Relaxed point defects in GaIn3As4 (P-43m)

Each is one defect in a periodic cell, named by the atoms that it adds and removes. Nearby atoms may have rearranged, and its site needn't be the most stable one. Unless it was free, the lattice is the bulk crystal's, which may come from another functional.

In in place of one As atom (As23Ga6In19, charge -1, atomic moments summing to 0.6 μB), loosely relaxed in r2SCAN:
48
Lattice="-5.9987 -5.9987 5.9987 -5.9987 5.9987 5.9987 -5.9987 0 -11.9974" pbc="T T T"
As -10.525 -1.454 -7.405
As -7.508 1.458 -7.398
In -8.866 -3.029 -5.984
Ga -12.002 -0.026 -5.984
Ga -6.01 0.048 -6.025
In -9.053 3.018 -5.992
In -10.636 -4.593 -4.609
As -7.384 -1.394 -4.567
As -10.567 1.435 -4.561
As -4.562 1.462 -4.593
As -13.441 -1.435 -4.522
In -3.031 -0.003 -3.056
In -5.991 -2.967 -2.99
In -14.999 0.001 -2.974
In -9.006 -0.014 -3.013
In -11.986 3.03 -3.047
In -11.996 -3 -2.903
As -13.36 1.445 -1.486
As -7.443 1.441 -1.457
As -10.562 4.596 -1.461
As -10.557 -1.395 -1.393
As -4.546 -1.433 -1.442
In -8.983 -2.965 0.009
Ga -11.979 0.034 0.015
Ga -5.995 0.004 -0.023
In -9.02 3 -0.027
As -13.42 -1.439 1.424
As -7.419 -1.414 1.449
As -4.542 1.412 1.4
As -7.449 4.532 1.424
As -10.559 1.464 1.461
In -6 2.934 2.944
In -11.99 -2.995 2.992
In -5.994 -2.981 3.026
In -9.001 0.004 3.004
In -2.996 -0.017 2.994
In -14.869 0.034 3.064
As -7.495 -4.573 4.485
As -4.606 4.506 4.488
As -10.554 -1.44 4.57
As -7.434 1.421 4.563
As -13.366 1.472 4.629
Ga -6.076 5.939 5.897
In -8.967 -2.999 5.996
Ga -11.978 -0.014 6.038
In -9.034 2.948 6.001
As -7.493 4.519 7.396
As -10.572 1.43 7.474

As in place of one In atom (As49Ga12In35, charge +2), relaxed in r2SCAN:
96
Lattice="5.9987 11.9974 5.9987 5.9987 5.9987 -11.9974 -5.9987 11.9974 -5.9987" pbc="T T T"
As 1.376 19.52 -16.474
In 3.01 18.009 -14.926
As 4.572 13.405 -13.407
As 1.443 16.535 -13.441
As 4.541 25.408 -13.427
Ga -0.005 11.986 -11.983
In -2.992 15.001 -12.011
In 3.02 14.987 -11.98
Ga 0.075 18 -12.006
In 3.019 20.94 -11.993
As 1.445 13.426 -10.556
As -1.433 16.596 -10.6
As 4.563 16.573 -10.558
As 4.541 22.562 -10.571
As 7.429 25.428 -10.564
As 4.601 10.49 -10.484
As 1.437 19.446 -10.545
As 5.997 9.004 -8.993
In -3.023 12.012 -8.99
In -0.005 15.009 -8.993
In 5.999 15.017 -8.995
In 3.009 18.001 -8.987
In 0.004 21.004 -8.975
In 5.998 20.991 -8.997
In 2.992 23.995 -8.998
In 5.992 26.969 -8.998
In 2.984 12.009 -8.936
As 4.617 7.519 -7.519
As 7.39 10.484 -7.518
As 1.387 10.579 -7.435
As -1.475 13.455 -7.414
As 4.56 13.459 -7.436
As 1.437 16.573 -7.44
As 7.435 16.572 -7.438
As 4.557 19.448 -7.431
As 1.44 22.57 -7.432
As 7.449 22.568 -7.424
As 4.562 25.423 -7.432
In 2.986 9.071 -6.005
Ga -0.023 12.017 -5.971
Ga 5.933 11.98 -6.01
In 2.989 15.012 -5.99
In 8.979 14.984 -6.018
In -2.994 15.07 -5.991
Ga 0.023 18.016 -5.994
Ga 5.974 17.982 -6.01
Ga 11.921 18.004 -5.978
In 8.977 20.942 -6.004
In 2.993 21.002 -5.993
As 1.452 7.455 -4.597
As 1.436 13.444 -4.563
As 7.431 13.398 -4.603
As 10.542 16.537 -4.556
As -1.402 16.57 -4.558
As 4.553 16.565 -4.557
As 7.388 19.443 -4.569
As 4.539 22.574 -4.551
As -1.474 10.582 -4.545
As 4.555 10.564 -4.54
As 1.434 19.462 -4.543
In 8.982 18.012 -3.064
In -2.994 6.002 -3.003
In 3.018 6.031 -3.014
In 0.005 8.996 -2.989
In 3.002 12.028 -2.986
In 0.028 15.005 -2.99
In 6.012 14.991 -3.028
In 2.997 18.01 -2.999
In -0.02 21.006 -2.973
In 5.961 21.001 -2.997
As 1.444 4.572 -1.47
As 7.462 16.58 -1.46
As 4.569 7.442 -1.429
As 1.447 10.566 -1.443
As -1.394 13.438 -1.427
As 4.584 13.452 -1.439
As 1.45 16.569 -1.436
As 4.552 19.443 -1.429
As 1.42 22.597 -1.396
Ga 0.069 5.985 0.012
In 3.018 9.016 -0.005
Ga 0.029 11.987 0.017
Ga 6.005 12.002 0.004
In 3.014 15.002 -0.008
Ga 0.002 17.978 0.001
Ga 6.007 17.998 -0.018
In 2.986 20.998 0.007
As 1.439 7.464 1.435
As 4.566 10.575 1.444
As 1.446 13.453 1.434
As 7.438 13.453 1.427
As 4.567 16.577 1.426
In 3.011 6.009 2.941
In 2.991 12 2.99
In 5.995 15.003 2.977
As 4.56 13.447 4.546

One interstitial Ga atom (As48Ga13In36, charge +3), relaxed in r2SCAN:
97
Lattice="5.9987 11.9974 5.9987 5.9987 5.9987 -11.9974 -5.9987 11.9974 -5.9987" pbc="T T T"
In 3 18.002 -14.817
As 4.527 13.414 -13.408
As 1.4 16.52 -13.404
As 4.601 19.465 -13.391
As 4.579 25.45 -13.402
Ga 6.01 12.009 -11.979
In 2.995 14.993 -11.96
Ga 0.01 18 -11.975
Ga 6.002 17.98 -11.962
In 3.001 20.995 -11.965
As 4.564 10.552 -10.586
As 1.423 13.405 -10.55
As -1.485 16.584 -10.58
As 1.435 19.432 -10.553
As 4.553 16.556 -10.547
As 4.559 22.559 -10.549
As 7.396 25.394 -10.531
In 0.054 15.086 -9.084
In 3.034 12.007 -8.992
In 5.998 14.998 -8.994
In 2.994 17.994 -8.994
In 8.967 17.994 -8.999
In 0.006 20.995 -8.996
In 5.989 20.979 -9.001
In 2.995 23.998 -9.005
In 8.997 23.967 -8.994
In 5.976 26.986 -9.001
In 5.949 9.093 -8.904
As 1.478 10.536 -7.468
As 10.526 19.455 -7.463
As 4.576 7.41 -7.447
As 7.481 10.59 -7.416
As -1.456 13.408 -7.403
As 4.583 13.431 -7.433
As 1.433 16.55 -7.416
As 7.427 16.562 -7.441
As 4.563 19.42 -7.44
As 7.429 22.55 -7.447
As 1.443 22.56 -7.45
As 4.557 25.426 -7.441
In 3.039 9 -6.002
Ga -3.003 11.997 -6
Ga 0.16 11.988 -5.996
Ga 6.006 11.999 -5.982
In 3.032 14.991 -6.006
In 8.968 14.997 -6.006
In -2.998 15.185 -6
Ga 0.002 18.009 -6.005
Ga 5.994 17.985 -6.001
Ga 11.841 17.989 -6.002
In 3.002 20.989 -6.038
In 8.973 20.991 -6.001
Ga 6.002 23.986 -6.027
As 1.426 7.452 -4.599
As -1.454 10.582 -4.587
As 4.575 10.559 -4.56
As -4.548 13.415 -4.596
As 7.435 13.438 -4.561
As 4.567 16.557 -4.566
As 1.471 19.425 -4.584
As 7.423 19.435 -4.574
As 4.589 22.527 -4.6
As 1.473 13.458 -4.544
As 10.516 16.541 -4.542
As -1.4 16.601 -4.519
In 2.996 24.004 -3.182
In -0.067 20.91 -3.095
In 2.996 6.046 -3
In 3.028 11.996 -3.003
In 0.017 14.993 -2.991
In 5.996 14.991 -3.005
In 2.999 17.968 -3.011
In 8.97 18.01 -3.003
In 6.009 20.99 -3.007
In 0.06 8.909 -2.905
As 1.398 4.603 -1.484
As 4.599 19.392 -1.476
As 4.566 7.449 -1.434
As 1.436 10.587 -1.444
As 4.567 13.437 -1.44
As 1.446 16.555 -1.44
As 7.43 16.562 -1.449
As 1.454 22.581 -1.418
In 3.001 9 -0.002
Ga 5.997 11.979 -0.034
In 2.998 14.979 -0.007
In 8.996 14.997 -0.037
Ga -0.004 17.954 -0.003
Ga 6 17.958 0.003
In 3 20.806 -0.005
As 1.439 7.453 1.436
As 4.557 10.589 1.438
As 1.433 13.439 1.432
As 7.393 13.471 1.389
As 4.546 16.554 1.429
In 3.008 6.044 3.007
In 5.979 14.996 2.988

As in place of one Ga atom (As49Ga11In36, charge +2), relaxed in r2SCAN:
96
Lattice="5.9987 11.9974 5.9987 5.9987 5.9987 -11.9974 -5.9987 11.9974 -5.9987" pbc="T T T"
In 0.065 14.966 -14.965
As 1.441 16.561 -13.415
Ga 0.009 11.998 -11.985
In -2.984 15.009 -12.006
In 3.012 14.987 -11.984
Ga 0.006 17.993 -11.974
In 3 20.988 -11.992
In 2.973 9.027 -11.941
As 4.557 10.584 -10.559
As 1.435 13.444 -10.559
As -1.44 16.562 -10.555
As 4.554 16.566 -10.555
As 1.436 19.439 -10.557
As 4.559 22.555 -10.557
In 2.972 6.07 -8.969
In -0.007 9.011 -8.984
In 5.939 9.025 -8.97
In 2.993 12.017 -8.987
In -2.969 12.067 -9.026
In 0.014 15.012 -8.997
In 5.982 14.988 -9.006
In 2.995 18 -8.991
In 5.992 20.989 -8.994
In 3.003 23.996 -9.002
As 4.567 7.437 -7.412
As 1.444 10.563 -7.44
As 7.448 10.551 -7.447
As -1.41 13.435 -7.433
As 4.567 13.436 -7.432
As 1.439 16.569 -7.428
As 7.413 16.564 -7.44
As 4.559 19.438 -7.431
As 1.442 22.563 -7.447
As 7.438 22.556 -7.445
As 4.561 25.436 -7.443
In -2.969 15.024 -6.061
In 8.974 14.971 -6.062
Ga 0.013 5.998 -5.991
In 3.002 9.013 -5.987
As -5.999 11.995 -5.999
Ga 0.025 11.993 -5.993
Ga 6.007 11.993 -6.007
In 3.002 14.996 -6.003
Ga -0.007 17.992 -5.992
Ga 5.978 17.992 -5.994
In 2.993 20.996 -6.004
In -2.965 8.968 -5.937
As 1.441 7.444 -4.566
As -1.416 10.562 -4.559
As 4.572 10.571 -4.561
As -4.554 13.442 -4.557
As 1.443 13.44 -4.565
As 7.446 13.446 -4.563
As -1.446 16.55 -4.55
As 4.552 16.563 -4.558
As 10.555 16.557 -4.552
As 1.438 19.444 -4.554
As 7.41 19.443 -4.564
As 4.546 22.558 -4.558
In 0.057 3.027 -3.026
In -2.984 5.995 -2.986
In 3.011 6.018 -3.006
In 0.016 8.988 -2.989
In 5.996 8.998 -2.998
In -2.965 11.942 -2.966
In 3.007 12.001 -3.004
In 0.008 14.989 -3
In 5.995 14.997 -3.007
In 2.996 17.998 -2.997
In -0.061 20.97 -3.025
As 7.441 16.559 -1.455
As 1.44 4.585 -1.443
As -1.432 7.44 -1.435
As 4.568 7.437 -1.434
As 1.444 10.567 -1.447
As -1.432 13.442 -1.434
As 4.569 13.439 -1.442
As 1.442 16.557 -1.442
As -1.433 19.41 -1.436
As 4.558 19.437 -1.44
As 1.449 22.555 -1.445
Ga 0.004 6.009 0.003
In 2.993 8.99 -0.018
Ga 0.004 11.974 0.003
Ga 6.004 11.994 -0.021
In 3.006 14.991 -0.009
Ga 0.004 17.968 0.003
As 1.435 7.445 1.433
As 4.56 10.565 1.414
As 1.436 13.45 1.433
As 7.436 13.444 1.41
As 4.556 16.556 1.438
As 1.439 19.413 1.436
In 2.989 5.996 2.987
In 2.965 11.94 2.965
As 4.549 13.446 4.548

Ga in place of one As atom (As47Ga13In36, charge -2), relaxed in r2SCAN:
96
Lattice="5.9987 11.9974 5.9987 5.9987 5.9987 -11.9974 -5.9987 11.9974 -5.9987" pbc="T T T"
In 2.919 18.069 -15.069
In -0.01 15.014 -14.994
As 1.451 16.555 -13.435
In 3.035 8.994 -12.001
Ga 5.986 11.968 -12.007
In 2.985 14.986 -12.012
Ga -0.016 17.974 -12.019
Ga 5.988 18.002 -12.006
In 2.993 20.992 -12.037
As 1.433 13.431 -10.579
As 4.556 16.549 -10.571
As -1.445 16.555 -10.558
As 1.427 19.433 -10.582
As 4.549 22.552 -10.57
As 4.555 10.57 -10.537
In 6.066 8.93 -9.052
In 3.029 5.996 -8.996
In -2.995 11.994 -8.972
In 2.984 11.993 -9.015
In -0.004 14.975 -9.018
In 5.989 14.982 -9.001
In 2.997 17.999 -9.017
In 6 20.992 -9.006
In 2.996 23.995 -9.004
As 7.437 16.547 -7.451
As 1.439 16.555 -7.465
As 4.551 7.455 -7.42
As 1.436 10.556 -7.443
As 7.395 10.571 -7.432
As 4.549 13.425 -7.432
As -1.421 13.452 -7.448
As 4.568 19.427 -7.443
As 7.441 22.546 -7.443
As 1.434 22.555 -7.444
As 4.562 25.421 -7.439
In -2.995 9.017 -6.009
In 2.981 8.979 -6.003
Ga -5.948 12.015 -5.951
Ga -0.025 11.975 -6.011
Ga 5.992 11.987 -5.985
In 2.987 14.989 -6.004
In 8.985 14.971 -5.992
Ga 0.011 17.983 -6.006
Ga 6.011 17.984 -5.999
In 3.011 20.997 -6.005
Ga 6.004 23.979 -6.003
In 2.996 26.982 -5.996
In -3.056 14.928 -5.938
As 1.419 7.436 -4.568
As 4.533 10.558 -4.559
Ga -4.589 13.433 -4.592
As 1.415 13.434 -4.572
As 7.41 13.433 -4.552
As 10.533 16.534 -4.585
As -1.436 16.568 -4.604
As 4.554 16.556 -4.565
As 1.446 19.43 -4.59
As 7.446 19.43 -4.569
As 4.56 22.559 -4.562
As -1.442 10.559 -4.545
In -0.003 2.997 -2.969
In 2.979 5.997 -3.015
In -0.017 8.988 -3.015
In 5.992 8.991 -3.011
In 2.979 12.001 -3
In -0.043 14.992 -3.007
In 5.995 15 -2.988
In -3.006 17.962 -3.006
In 2.992 17.996 -3.003
In 0.008 20.97 -3.015
In 6.003 20.983 -3.004
As 4.565 7.426 -1.451
As 1.426 16.552 -1.451
As -1.448 19.42 -1.45
As 1.416 22.533 -1.469
As 1.457 4.574 -1.446
As -1.438 7.432 -1.439
As 1.425 10.551 -1.442
As -1.448 13.401 -1.446
As 4.556 13.429 -1.433
As 7.438 16.561 -1.441
As 4.559 19.423 -1.44
In 2.995 8.983 -0.01
Ga 5.997 11.986 0.011
In 2.991 14.994 -0.001
Ga 0 17.994 0
Ga 5.996 17.983 0.002
As 1.428 7.427 1.428
As 4.548 10.548 1.437
As 1.428 13.428 1.427
As 7.431 13.432 1.444
As 4.556 16.549 1.438
As 1.432 19.445 1.429
In 2.996 12.017 2.995
In 2.993 18.001 2.992
As 4.559 13.406 4.555
